Relaxed surfaces of VBO4 (P3121)

Miller indices refer to the conventional cell with roughly a = 4.8 Å, c = 10.7 Å. A slab's termination, or an adsorbate's site, needn't be the most stable one. Unless it was free, the lattice is the bulk crystal's, which may come from another functional.

A (10-12) slab (9 B, 36 O and 9 V atoms), relaxed in r2SCAN:
54
Lattice="4.8211 0 0 0 13.4927 0 0 0 25.5655" pbc="T T F"
O 3.28 2.088 7.385
O 3.518 4.997 8.656
V 3.791 1.717 8.821
O 1.489 6.952 8.857
O 3.859 13.352 8.917
O 0.559 2.351 9.087
B 1.022 8.143 9.141
O 4.486 8.41 9.291
O 1.828 9.278 9.328
V 2.423 5.567 9.629
O 3.898 11.127 9.648
B 4.445 12.44 9.646
V 3.402 9.543 9.994
O 2.713 2.248 10.073
B 1.394 2.819 10.15
O 1.427 4.29 10.155
O 0.772 12.604 10.401
O 3.191 6.279 11.065
O 0.833 2.431 11.502
O 3.297 9.342 11.658
V 1.4 12.499 12.022
O 2.938 13.187 12.116
B 3.721 5.723 12.247
O 3.72 4.298 12.275
O 1.562 10.823 12.414
O 0.305 6.241 12.477
V 4.687 2.966 12.783
B 2.385 9.712 12.783
O 0.305 13.183 13.088
O 1.562 8.601 13.151
B 3.721 0.208 13.318
O 3.72 1.634 13.29
O 2.938 6.237 13.45
V 1.4 6.925 13.543
O 3.297 10.083 13.908
O 0.833 3.5 14.064
O 3.191 13.145 14.501
O 0.772 6.821 15.165
O 1.427 1.642 15.41
B 1.394 3.112 15.416
O 2.713 3.684 15.492
V 3.402 9.881 15.572
V 2.423 0.365 15.937
B 4.445 6.984 15.919
O 3.898 8.297 15.918
O 1.828 10.146 16.238
O 4.486 11.015 16.274
B 1.022 11.281 16.424
O 0.559 3.581 16.478
O 3.859 6.072 16.649
V 3.791 4.215 16.744
O 1.489 12.472 16.709
O 3.518 0.935 16.91
O 3.28 3.843 18.181

A (10-12) slab with H2O added as an adsorbate (18 B, 2 H, 73 O and 18 V atoms), relaxed in r2SCAN with the first 74 atoms held:
111
Lattice="9.6423 0 0 0 13.4927 0 0 0 25.5655" pbc="T T F"
O 3.28 2.088 6.135
O 8.102 2.088 6.135
O 3.518 4.997 7.406
O 8.339 4.997 7.406
V 3.791 1.717 7.571
V 8.612 1.717 7.571
O 1.489 6.952 7.607
O 6.31 6.952 7.607
O 3.859 13.352 7.667
O 8.68 13.352 7.667
O 0.559 2.351 7.837
O 5.38 2.351 7.837
B 1.022 8.143 7.891
B 5.843 8.143 7.891
O 4.486 8.41 8.041
O 9.307 8.41 8.041
O 1.828 9.278 8.078
O 6.649 9.278 8.078
V 2.423 5.567 8.379
V 7.244 5.567 8.379
O 3.898 11.127 8.398
O 8.719 11.127 8.398
B 4.445 12.44 8.396
B 9.266 12.44 8.396
V 3.402 9.543 8.744
V 8.223 9.543 8.744
O 2.713 2.248 8.823
O 7.534 2.248 8.823
B 1.394 2.819 8.9
B 6.215 2.819 8.9
O 1.427 4.29 8.905
O 6.248 4.29 8.905
O 0.772 12.604 9.151
O 5.593 12.604 9.151
O 3.191 6.279 9.815
O 8.012 6.279 9.815
O 0.833 2.431 10.252
O 5.654 2.431 10.252
O 3.297 9.342 10.408
O 8.118 9.342 10.408
V 1.4 12.499 10.772
V 6.221 12.499 10.772
O 2.938 13.187 10.866
O 7.759 13.187 10.866
O 3.72 4.298 11.025
O 8.541 4.298 11.025
B 3.721 5.723 10.997
B 8.542 5.723 10.997
O 0.305 6.241 11.227
O 5.126 6.241 11.227
O 1.562 10.823 11.164
O 6.384 10.823 11.164
V 4.687 2.966 11.533
V 9.508 2.966 11.533
B 2.385 9.712 11.533
B 7.206 9.712 11.533
O 0.305 13.183 11.838
O 5.126 13.183 11.838
O 1.562 8.601 11.901
O 6.384 8.601 11.901
O 3.72 1.634 12.04
O 8.541 1.634 12.04
B 3.721 0.208 12.068
B 8.542 0.208 12.068
O 2.938 6.237 12.2
O 7.759 6.237 12.2
V 1.4 6.925 12.293
V 6.221 6.925 12.293
O 3.297 10.083 12.658
O 8.118 10.083 12.658
O 0.833 3.5 12.814
O 5.654 3.5 12.814
O 3.191 13.145 13.251
O 8.012 13.145 13.251
O 0.78 6.815 13.918
O 5.619 6.756 13.921
O 1.569 1.668 14.062
B 1.448 3.112 14.114
B 6.241 3.13 14.149
O 6.314 1.657 14.163
O 7.561 3.71 14.228
O 2.743 3.761 14.197
V 3.425 9.835 14.317
V 8.232 9.857 14.318
O 3.957 8.259 14.64
V 7.262 0.354 14.687
B 4.485 6.947 14.687
B 9.279 6.966 14.679
O 8.68 8.25 14.652
V 2.506 0.414 14.756
O 1.838 9.96 14.987
O 6.67 10.161 14.997
O 9.362 10.948 14.996
O 4.486 10.978 15.05
B 1.102 11.159 15.113
O 0.601 3.512 15.215
O 5.404 3.587 15.219
B 5.836 11.276 15.171
O 1.646 12.315 15.303
O 8.746 6.04 15.439
O 6.288 12.484 15.43
O 3.773 1.002 15.485
V 3.809 4.202 15.481
V 8.664 4.188 15.479
O 3.904 6.058 15.457
O 8.384 0.876 15.682
H 0.508 1.103 16.475
O 1.459 1.006 16.654
H 1.772 1.888 16.901
O 3.235 3.727 16.875
O 8.159 3.772 16.908

A (10-12) slab with H2O added as an adsorbate (18 B, 2 H, 73 O and 18 V atoms), relaxed in r2SCAN with the first 74 atoms held:
111
Lattice="9.6423 0 0 0 13.4927 0 0 0 25.5655" pbc="T T F"
O 3.28 2.088 6.135
O 8.102 2.088 6.135
O 3.518 4.997 7.406
O 8.339 4.997 7.406
V 3.791 1.717 7.571
V 8.612 1.717 7.571
O 1.489 6.952 7.607
O 6.31 6.952 7.607
O 3.859 13.352 7.667
O 8.68 13.352 7.667
O 0.559 2.351 7.837
O 5.38 2.351 7.837
B 1.022 8.143 7.891
B 5.843 8.143 7.891
O 4.486 8.41 8.041
O 9.307 8.41 8.041
O 1.828 9.278 8.078
O 6.649 9.278 8.078
V 2.423 5.567 8.379
V 7.244 5.567 8.379
O 3.898 11.127 8.398
O 8.719 11.127 8.398
B 4.445 12.44 8.396
B 9.266 12.44 8.396
V 3.402 9.543 8.744
V 8.223 9.543 8.744
O 2.713 2.248 8.823
O 7.534 2.248 8.823
B 1.394 2.819 8.9
B 6.215 2.819 8.9
O 1.427 4.29 8.905
O 6.248 4.29 8.905
O 0.772 12.604 9.151
O 5.593 12.604 9.151
O 3.191 6.279 9.815
O 8.012 6.279 9.815
O 0.833 2.431 10.252
O 5.654 2.431 10.252
O 3.297 9.342 10.408
O 8.118 9.342 10.408
V 1.4 12.499 10.772
V 6.221 12.499 10.772
O 2.938 13.187 10.866
O 7.759 13.187 10.866
O 3.72 4.298 11.025
O 8.541 4.298 11.025
B 3.721 5.723 10.997
B 8.542 5.723 10.997
O 0.305 6.241 11.227
O 5.126 6.241 11.227
O 1.562 10.823 11.164
O 6.384 10.823 11.164
V 4.687 2.966 11.533
V 9.508 2.966 11.533
B 2.385 9.712 11.533
B 7.206 9.712 11.533
O 0.305 13.183 11.838
O 5.126 13.183 11.838
O 1.562 8.601 11.901
O 6.384 8.601 11.901
O 3.72 1.634 12.04
O 8.541 1.634 12.04
B 3.721 0.208 12.068
B 8.542 0.208 12.068
O 2.938 6.237 12.2
O 7.759 6.237 12.2
V 1.4 6.925 12.293
V 6.221 6.925 12.293
O 3.297 10.083 12.658
O 8.118 10.083 12.658
O 0.833 3.5 12.814
O 5.654 3.5 12.814
O 3.191 13.145 13.251
O 8.012 13.145 13.251
O 0.843 6.781 13.897
O 5.537 6.777 13.911
O 1.432 1.682 14.196
O 6.3 1.708 14.224
B 1.38 3.151 14.163
B 6.235 3.175 14.169
O 2.716 3.714 14.225
O 7.532 3.79 14.23
V 8.399 9.923 14.321
V 3.515 9.961 14.31
B 4.403 7.025 14.639
V 2.486 0.439 14.691
V 7.317 0.421 14.7
O 3.965 8.368 14.695
O 9.014 8.433 14.798
O 4.705 11.05 14.893
O 9.484 11.153 14.869
B 9.63 7.077 14.998
O 6.876 10.2 15.114
O 2.005 10.282 15.077
O 0.559 3.67 15.213
O 5.383 3.688 15.218
B 6.039 11.318 15.195
B 1.162 11.401 15.193
O 3.693 6.163 15.356
V 3.778 4.27 15.461
V 8.616 4.335 15.477
O 8.748 6.167 15.466
O 6.445 12.523 15.531
O 8.457 0.993 15.617
O 3.616 1.064 15.59
O 1.612 12.58 15.568
H 2.022 6.9 15.915
O 1.157 7.301 16.185
O 3.248 3.941 16.907
O 8.102 3.94 16.912
H 0.866 6.839 16.984

A (10-12) slab with NH3 added as an adsorbate (18 B, 3 H, 1 N, 72 O and 18 V atoms), relaxed in r2SCAN with the first 74 atoms held:
112
Lattice="9.6423 0 0 0 13.4927 0 0 0 25.5655" pbc="T T F"
O 3.28 2.088 6.135
O 8.102 2.088 6.135
O 3.518 4.997 7.406
O 8.339 4.997 7.406
V 3.791 1.717 7.571
V 8.612 1.717 7.571
O 1.489 6.952 7.607
O 6.31 6.952 7.607
O 3.859 13.352 7.667
O 8.68 13.352 7.667
O 0.559 2.351 7.837
O 5.38 2.351 7.837
B 1.022 8.143 7.891
B 5.843 8.143 7.891
O 4.486 8.41 8.041
O 9.307 8.41 8.041
O 1.828 9.278 8.078
O 6.649 9.278 8.078
V 2.423 5.567 8.379
V 7.244 5.567 8.379
O 3.898 11.127 8.398
O 8.719 11.127 8.398
B 4.445 12.44 8.396
B 9.266 12.44 8.396
V 3.402 9.543 8.744
V 8.223 9.543 8.744
O 2.713 2.248 8.823
O 7.534 2.248 8.823
B 1.394 2.819 8.9
B 6.215 2.819 8.9
O 1.427 4.29 8.905
O 6.248 4.29 8.905
O 0.772 12.604 9.151
O 5.593 12.604 9.151
O 3.191 6.279 9.815
O 8.012 6.279 9.815
O 0.833 2.431 10.252
O 5.654 2.431 10.252
O 3.297 9.342 10.408
O 8.118 9.342 10.408
V 1.4 12.499 10.772
V 6.221 12.499 10.772
O 2.938 13.187 10.866
O 7.759 13.187 10.866
O 3.72 4.298 11.025
O 8.541 4.298 11.025
B 3.721 5.723 10.997
B 8.542 5.723 10.997
O 0.305 6.241 11.227
O 5.126 6.241 11.227
O 1.562 10.823 11.164
O 6.384 10.823 11.164
V 4.687 2.966 11.533
V 9.508 2.966 11.533
B 2.385 9.712 11.533
B 7.206 9.712 11.533
O 0.305 13.183 11.838
O 5.126 13.183 11.838
O 1.562 8.601 11.901
O 6.384 8.601 11.901
O 3.72 1.634 12.04
O 8.541 1.634 12.04
B 3.721 0.208 12.068
B 8.542 0.208 12.068
O 2.938 6.237 12.2
O 7.759 6.237 12.2
V 1.4 6.925 12.293
V 6.221 6.925 12.293
O 3.297 10.083 12.658
O 8.118 10.083 12.658
O 0.833 3.5 12.814
O 5.654 3.5 12.814
O 3.191 13.145 13.251
O 8.012 13.145 13.251
O 0.728 6.805 13.903
O 5.556 6.815 13.901
O 1.397 1.619 14.108
O 6.235 1.599 14.159
B 1.382 3.076 14.155
B 6.204 3.074 14.163
O 2.709 3.639 14.249
O 7.527 3.631 14.27
V 8.045 9.708 14.299
V 3.281 9.84 14.332
V 2.081 0.126 14.523
O 8.425 8.055 14.478
B 9.184 6.877 14.615
O 3.801 8.242 14.641
O 0.895 12.298 14.552
V 7.184 0.276 14.67
B 4.402 6.965 14.653
O 6.419 10.019 14.838
O 1.749 10.084 15.033
O 4.319 10.967 15.134
B 5.69 11.181 15.107
O 0.555 3.506 15.241
O 5.357 3.523 15.229
O 9.088 10.593 15.279
B 0.792 11.178 15.347
O 6.225 12.361 15.344
O 3.867 6.035 15.411
V 8.613 4.133 15.527
V 3.782 4.188 15.493
O 8.732 5.969 15.45
O 8.252 0.734 15.744
O 2.791 0.11 15.962
O 3.274 3.793 16.929
N 1.019 11.598 16.889
H 1.834 12.234 16.912
O 8.115 3.742 16.968
H 0.217 12.146 17.198
H 1.158 10.824 17.53

A (10-12) slab with NH3 added as an adsorbate (18 B, 3 H, 1 N, 72 O and 18 V atoms), relaxed in r2SCAN with the first 74 atoms held:
112
Lattice="9.6423 0 0 0 13.4927 0 0 0 25.5655" pbc="T T F"
O 3.28 2.088 6.135
O 8.102 2.088 6.135
O 3.518 4.997 7.406
O 8.339 4.997 7.406
V 3.791 1.717 7.571
V 8.612 1.717 7.571
O 1.489 6.952 7.607
O 6.31 6.952 7.607
O 3.859 13.352 7.667
O 8.68 13.352 7.667
O 0.559 2.351 7.837
O 5.38 2.351 7.837
B 1.022 8.143 7.891
B 5.843 8.143 7.891
O 4.486 8.41 8.041
O 9.307 8.41 8.041
O 1.828 9.278 8.078
O 6.649 9.278 8.078
V 2.423 5.567 8.379
V 7.244 5.567 8.379
O 3.898 11.127 8.398
O 8.719 11.127 8.398
B 4.445 12.44 8.396
B 9.266 12.44 8.396
V 3.402 9.543 8.744
V 8.223 9.543 8.744
O 2.713 2.248 8.823
O 7.534 2.248 8.823
B 1.394 2.819 8.9
B 6.215 2.819 8.9
O 1.427 4.29 8.905
O 6.248 4.29 8.905
O 0.772 12.604 9.151
O 5.593 12.604 9.151
O 3.191 6.279 9.815
O 8.012 6.279 9.815
O 0.833 2.431 10.252
O 5.654 2.431 10.252
O 3.297 9.342 10.408
O 8.118 9.342 10.408
V 1.4 12.499 10.772
V 6.221 12.499 10.772
O 2.938 13.187 10.866
O 7.759 13.187 10.866
O 3.72 4.298 11.025
O 8.541 4.298 11.025
B 3.721 5.723 10.997
B 8.542 5.723 10.997
O 0.305 6.241 11.227
O 5.126 6.241 11.227
O 1.562 10.823 11.164
O 6.384 10.823 11.164
V 4.687 2.966 11.533
V 9.508 2.966 11.533
B 2.385 9.712 11.533
B 7.206 9.712 11.533
O 0.305 13.183 11.838
O 5.126 13.183 11.838
O 1.562 8.601 11.901
O 6.384 8.601 11.901
O 3.72 1.634 12.04
O 8.541 1.634 12.04
B 3.721 0.208 12.068
B 8.542 0.208 12.068
O 2.938 6.237 12.2
O 7.759 6.237 12.2
V 1.4 6.925 12.293
V 6.221 6.925 12.293
O 3.297 10.083 12.658
O 8.118 10.083 12.658
O 0.833 3.5 12.814
O 5.654 3.5 12.814
O 3.191 13.145 13.251
O 8.012 13.145 13.251
O 0.738 6.794 13.916
O 5.671 6.825 13.902
O 1.463 1.681 14.195
O 6.251 1.669 14.192
B 6.205 3.143 14.164
B 1.417 3.151 14.161
O 2.718 3.747 14.221
O 7.542 3.701 14.23
V 3.52 9.925 14.325
V 8.299 9.924 14.313
V 2.47 0.4 14.694
V 7.295 0.42 14.69
B 9.246 6.997 14.655
O 8.753 8.335 14.697
O 4.095 8.426 14.777
O 9.446 11.028 14.941
O 4.618 11.13 14.924
B 4.802 7.082 15.027
O 1.979 10.189 15.093
O 6.763 10.202 15.087
O 0.573 3.641 15.225
O 5.386 3.651 15.219
B 1.15 11.306 15.193
B 5.95 11.357 15.196
O 3.909 6.129 15.402
O 8.592 6.116 15.387
V 8.615 4.235 15.472
V 3.795 4.312 15.466
O 1.56 12.514 15.508
O 6.441 12.526 15.543
O 3.593 0.968 15.637
O 8.419 1.037 15.603
H 6.655 6.763 16.169
N 5.852 7.396 16.247
H 6.218 8.346 16.213
O 3.276 3.942 16.907
O 8.087 3.904 16.919
H 5.404 7.241 17.146

A (10-12) slab (18 B, 72 O and 18 V atoms), relaxed in r2SCAN with the first 74 atoms held:
108
Lattice="9.6423 0 0 0 13.4927 0 0 0 25.5655" pbc="T T F"
O 3.28 2.088 6.135
O 8.102 2.088 6.135
O 3.518 4.997 7.406
O 8.339 4.997 7.406
V 3.791 1.717 7.571
V 8.612 1.717 7.571
O 1.489 6.952 7.607
O 6.31 6.952 7.607
O 3.859 13.352 7.667
O 8.68 13.352 7.667
O 0.559 2.351 7.837
O 5.38 2.351 7.837
B 1.022 8.143 7.891
B 5.843 8.143 7.891
O 4.486 8.41 8.041
O 9.307 8.41 8.041
O 1.828 9.278 8.078
O 6.649 9.278 8.078
V 2.423 5.567 8.379
V 7.244 5.567 8.379
O 3.898 11.127 8.398
O 8.719 11.127 8.398
B 4.445 12.44 8.396
B 9.266 12.44 8.396
V 3.402 9.543 8.744
V 8.223 9.543 8.744
O 2.713 2.248 8.823
O 7.534 2.248 8.823
B 1.394 2.819 8.9
B 6.215 2.819 8.9
O 1.427 4.29 8.905
O 6.248 4.29 8.905
O 0.772 12.604 9.151
O 5.593 12.604 9.151
O 3.191 6.279 9.815
O 8.012 6.279 9.815
O 0.833 2.431 10.252
O 5.654 2.431 10.252
O 3.297 9.342 10.408
O 8.118 9.342 10.408
V 1.4 12.499 10.772
V 6.221 12.499 10.772
O 2.938 13.187 10.866
O 7.759 13.187 10.866
O 3.72 4.298 11.025
O 8.541 4.298 11.025
B 3.721 5.723 10.997
B 8.542 5.723 10.997
O 0.305 6.241 11.227
O 5.126 6.241 11.227
O 1.562 10.823 11.164
O 6.384 10.823 11.164
V 4.687 2.966 11.533
V 9.508 2.966 11.533
B 2.385 9.712 11.533
B 7.206 9.712 11.533
O 0.305 13.183 11.838
O 5.126 13.183 11.838
O 1.562 8.601 11.901
O 6.384 8.601 11.901
O 3.72 1.634 12.04
O 8.541 1.634 12.04
B 3.721 0.208 12.068
B 8.542 0.208 12.068
O 2.938 6.237 12.2
O 7.759 6.237 12.2
V 1.4 6.925 12.293
V 6.221 6.925 12.293
O 3.297 10.083 12.658
O 8.118 10.083 12.658
O 0.833 3.5 12.814
O 5.654 3.5 12.814
O 3.191 13.145 13.251
O 8.012 13.145 13.251
O 0.769 6.823 13.915
O 5.591 6.821 13.915
O 1.42 1.632 14.153
O 6.24 1.631 14.152
B 1.392 3.103 14.164
B 6.212 3.102 14.164
O 2.713 3.669 14.244
O 7.534 3.668 14.243
V 3.386 9.868 14.321
V 8.208 9.87 14.322
V 2.412 0.354 14.685
V 7.232 0.355 14.684
B 4.44 6.975 14.666
B 9.26 6.975 14.665
O 3.879 8.282 14.663
O 8.699 8.284 14.665
O 1.802 10.13 14.967
O 6.625 10.131 14.969
O 4.462 10.998 15.042
O 9.284 11.002 15.04
O 0.558 3.569 15.23
O 5.38 3.567 15.23
B 1.002 11.267 15.169
B 5.822 11.266 15.169
O 3.86 6.058 15.394
O 8.678 6.058 15.391
O 1.475 12.457 15.447
O 6.292 12.458 15.443
V 3.791 4.201 15.496
V 8.612 4.202 15.494
O 3.5 0.921 15.667
O 8.32 0.923 15.666
O 3.282 3.832 16.933
O 8.103 3.834 16.932
